Relaxed structures: I4/mcm CuAl2(101) on Fd-3m Ge(100)

4 cells of CuAl2(101) on 6 of Ge(100), with [10-1] along [011]; the film is strained by +4.3% and +0.2% in the plane and −2.4% along its normal. The learned potential PET-MAD placed the film on the substrate, for up to three pairs of terminations. DFT then relaxed up to 6 Å on each side of the interface, with the rest of the substrate held and the rest of the film rigid, and the same atoms of each slab alone.

The interface (56 Al, 28 Cu, 96 Ge and 12 H atoms), relaxed in r2SCAN+rVV10:
192
Lattice="8.0016 0 0 0 12.0024 0 0 0 50.4" pbc="T T F"
H 1.194 2.016 7.576
H 2.812 2.007 7.581
H 5.195 2.016 7.576
H 6.813 2.007 7.581
H 1.194 6.016 7.576
H 2.812 6.008 7.581
H 5.195 6.016 7.576
H 6.813 6.008 7.581
H 1.194 10.017 7.576
H 2.812 10.009 7.581
H 5.195 10.017 7.576
H 6.813 10.009 7.581
Ge 0.005 2.009 8.52
Ge 4.006 2.009 8.52
Ge 0.005 6.01 8.52
Ge 4.006 6.01 8.52
Ge 0.005 10.011 8.52
Ge 4.006 10.011 8.52
Ge 0.003 0.008 9.898
Ge 4.004 0.008 9.898
Ge 0.003 4.009 9.898
Ge 4.004 4.009 9.898
Ge 0.003 8.01 9.898
Ge 4.004 8.01 9.898
Ge 2.004 0.005 11.307
Ge 6.004 0.005 11.307
Ge 2.004 4.005 11.307
Ge 6.004 4.005 11.307
Ge 2.004 8.006 11.307
Ge 6.004 8.006 11.307
Ge 2.001 2.004 12.728
Ge 6.002 2.004 12.728
Ge 2.001 6.005 12.728
Ge 6.002 6.005 12.728
Ge 2.001 10.006 12.728
Ge 6.002 10.006 12.728
Ge 0 2 14.145
Ge 4.001 2 14.145
Ge 0 6.001 14.145
Ge 4.001 6.001 14.145
Ge 0 10.002 14.145
Ge 4.001 10.002 14.145
Ge 0 0 15.559
Ge 4.001 0 15.559
Ge 0 4.001 15.559
Ge 4.001 4.001 15.559
Ge 0 8.002 15.559
Ge 4.001 8.002 15.559
Ge 2 0 16.974
Ge 6.001 0 16.974
Ge 2 4.001 16.974
Ge 6.001 4.001 16.974
Ge 2 8.002 16.974
Ge 6.001 8.002 16.974
Ge 2 2 18.388
Ge 6.001 2 18.388
Ge 2 6.001 18.388
Ge 6.001 6.001 18.388
Ge 2 10.002 18.388
Ge 6.001 10.002 18.388
Ge 0 2 19.802
Ge 4.001 2 19.802
Ge 0 6.001 19.802
Ge 4.001 6.001 19.802
Ge 0 10.002 19.802
Ge 4.001 10.002 19.802
Ge 0 0 21.217
Ge 4.001 0 21.217
Ge 0 4.001 21.217
Ge 4.001 4.001 21.217
Ge 0 8.002 21.217
Ge 4.001 8.002 21.217
Ge 2 0 22.631
Ge 6.001 0 22.631
Ge 2 4.001 22.631
Ge 6.001 4.001 22.631
Ge 2 8.002 22.631
Ge 6.001 8.002 22.631
Ge 2 2 24.046
Ge 6.001 2 24.046
Ge 2 6.001 24.046
Ge 6.001 6.001 24.046
Ge 2 10.002 24.046
Ge 6.001 10.002 24.046
Ge 3.999 1.998 25.443
Ge 7.991 2.029 25.468
Ge 0.012 6.009 25.46
Ge 3.992 6.012 25.482
Ge -0.001 10.006 25.458
Ge 4.011 9.992 25.473
Ge 3.975 0.013 26.858
Ge 7.992 0.013 26.851
Ge 3.943 3.979 26.864
Ge 7.91 4.035 26.904
Ge 0.118 8.007 26.873
Ge 4.056 8.009 26.928
Ge 5.98 0.055 28.282
Ge 1.929 3.943 28.298
Ge 5.889 4.063 28.331
Ge 6.134 7.965 28.277
Ge 1.979 11.971 28.265
Ge 2.073 8.027 28.407
Ge 6.206 10.029 29.618
Ge 1.799 1.946 29.704
Ge 2.13 5.898 29.721
Ge 5.978 2.039 29.76
Ge 5.892 6.05 29.9
Ge 2.043 10.094 29.875
Al 3.9 2.156 31.241
Al 7.985 5.348 31.27
Al 0.117 10.774 31.388
Al 4.475 7.619 31.462
Cu 5.851 3.817 31.567
Cu 1.867 0.673 31.705
Al 7.684 1.801 31.663
Cu 1.878 6.887 31.817
Cu 5.872 9.674 31.844
Al 3.542 4.864 31.86
Al 3.635 10.673 31.878
Al 7.536 7.789 32.254
Al 1.969 2.845 33.149
Al 6.055 11.888 33.096
Al 5.916 5.736 33.236
Al 2.05 8.886 33.198
Cu 7.585 3.769 33.316
Cu 3.599 0.788 33.373
Cu 3.539 6.71 33.565
Cu 7.551 9.807 33.594
Al 5.141 2.807 33.806
Al 1.109 5.792 33.905
Al 1.115 11.816 33.866
Al 5.092 8.803 33.977
Al 7.534 1.717 34.931
Al 3.553 4.647 34.988
Al 3.511 10.764 34.966
Al 7.556 7.716 35.053
Cu 5.127 0.726 35.3
Cu 1.112 3.707 35.317
Cu 5.13 6.709 35.383
Cu 1.144 9.737 35.374
Al 2.732 1.703 35.645
Al 6.746 4.676 35.652
Al 2.718 7.701 35.703
Al 6.719 10.736 35.718
Al 5.132 2.792 36.816
Al 1.131 5.793 36.816
Al 5.132 8.793 36.816
Al 1.131 11.794 36.816
Cu 6.715 0.756 37.173
Cu 2.714 3.757 37.173
Cu 6.715 6.758 37.173
Cu 2.714 9.758 37.173
Al 0.293 2.798 37.534
Al 4.294 5.799 37.534
Al 0.293 8.8 37.534
Al 4.294 11.8 37.534
Al 2.703 1.707 38.639
Al 6.704 4.708 38.639
Al 2.703 7.708 38.639
Al 6.704 10.709 38.639
Cu 0.303 0.727 38.983
Cu 4.303 3.727 38.983
Cu 0.303 6.728 38.983
Cu 4.303 9.728 38.983
Al 5.886 1.7 39.349
Al 1.885 4.7 39.349
Al 5.886 7.701 39.349
Al 1.885 10.702 39.349
Al 0.263 2.773 40.44
Al 4.264 5.774 40.44
Al 0.263 8.774 40.44
Al 4.264 11.775 40.44
Cu 1.905 0.767 40.814
Cu 5.906 3.767 40.814
Cu 1.905 6.768 40.814
Cu 5.906 9.769 40.814
Al 3.56 2.771 41.19
Al 7.561 5.772 41.19
Al 3.56 8.773 41.19
Al 7.561 11.773 41.19
Al 5.95 1.753 42.283
Al 1.949 4.754 42.283
Al 5.95 7.755 42.283
Al 1.949 10.755 42.283
Cu 3.585 0.705 42.682
Cu 7.586 3.705 42.682
Cu 3.585 6.706 42.682
Cu 7.586 9.707 42.682
Al 1.476 2.128 42.877
Al 5.477 5.128 42.877
Al 1.476 8.129 42.877
Al 5.477 11.13 42.877

The strained slab of I4/mcm CuAl2(101) alone (56 Al and 28 Cu atoms), relaxed in r2SCAN+rVV10:
84
Lattice="8.0016 0 0 0 12.0024 0 0 0 25.6" pbc="T T F"
Al 3.95 2.143 7.028
Al 7.95 5.143 7.028
Al 3.95 8.143 7.028
Al 7.95 11.144 7.028
Cu 1.854 0.739 7.289
Cu 5.855 3.74 7.289
Cu 1.854 6.741 7.289
Cu 5.855 9.741 7.289
Al 7.5 1.787 7.68
Al 3.499 4.789 7.68
Al 7.5 7.789 7.68
Al 3.5 10.789 7.68
Al 1.905 2.802 8.78
Al 5.906 5.802 8.779
Al 1.905 8.802 8.78
Al 5.906 11.803 8.78
Cu 3.53 0.796 9.15
Cu 7.531 3.797 9.15
Cu 3.53 6.797 9.151
Cu 7.531 9.798 9.151
Al 5.151 2.787 9.474
Al 1.15 5.787 9.473
Al 5.15 8.788 9.474
Al 1.15 11.789 9.474
Al 7.54 1.728 10.608
Al 3.54 4.728 10.607
Al 7.54 7.729 10.607
Al 3.539 10.73 10.608
Cu 5.139 0.739 10.982
Cu 1.139 3.74 10.982
Cu 5.14 6.74 10.982
Cu 1.139 9.741 10.982
Al 2.723 1.715 11.333
Al 6.723 4.716 11.333
Al 2.723 7.717 11.333
Al 6.723 10.717 11.333
Al 5.147 2.811 12.444
Al 1.146 5.811 12.444
Al 5.147 8.812 12.444
Al 1.146 11.812 12.444
Cu 6.73 0.775 12.801
Cu 2.729 3.776 12.801
Cu 6.73 6.776 12.801
Cu 2.729 9.777 12.801
Al 0.309 2.817 13.161
Al 4.309 5.817 13.161
Al 0.309 8.818 13.161
Al 4.309 11.819 13.161
Al 2.719 1.726 14.267
Al 6.72 4.726 14.267
Al 2.719 7.727 14.267
Al 6.72 10.727 14.267
Cu 0.318 0.745 14.611
Cu 4.319 3.746 14.611
Cu 0.318 6.746 14.611
Cu 4.319 9.747 14.611
Al 5.901 1.718 14.976
Al 1.9 4.719 14.976
Al 5.901 7.72 14.976
Al 1.9 10.72 14.976
Al 0.278 2.791 16.068
Al 4.279 5.792 16.068
Al 0.278 8.793 16.068
Al 4.279 11.793 16.068
Cu 1.92 0.785 16.442
Cu 5.921 3.786 16.442
Cu 1.92 6.786 16.442
Cu 5.921 9.787 16.442
Al 3.576 2.79 16.818
Al 7.577 5.79 16.818
Al 3.576 8.791 16.818
Al 7.577 11.792 16.818
Al 5.965 1.772 17.91
Al 1.964 4.772 17.91
Al 5.965 7.773 17.91
Al 1.964 10.774 17.91
Cu 3.6 0.723 18.309
Cu 7.601 3.724 18.309
Cu 3.6 6.725 18.309
Cu 7.601 9.725 18.309
Al 1.492 2.146 18.504
Al 5.492 5.147 18.504
Al 1.492 8.148 18.504
Al 5.492 11.148 18.504
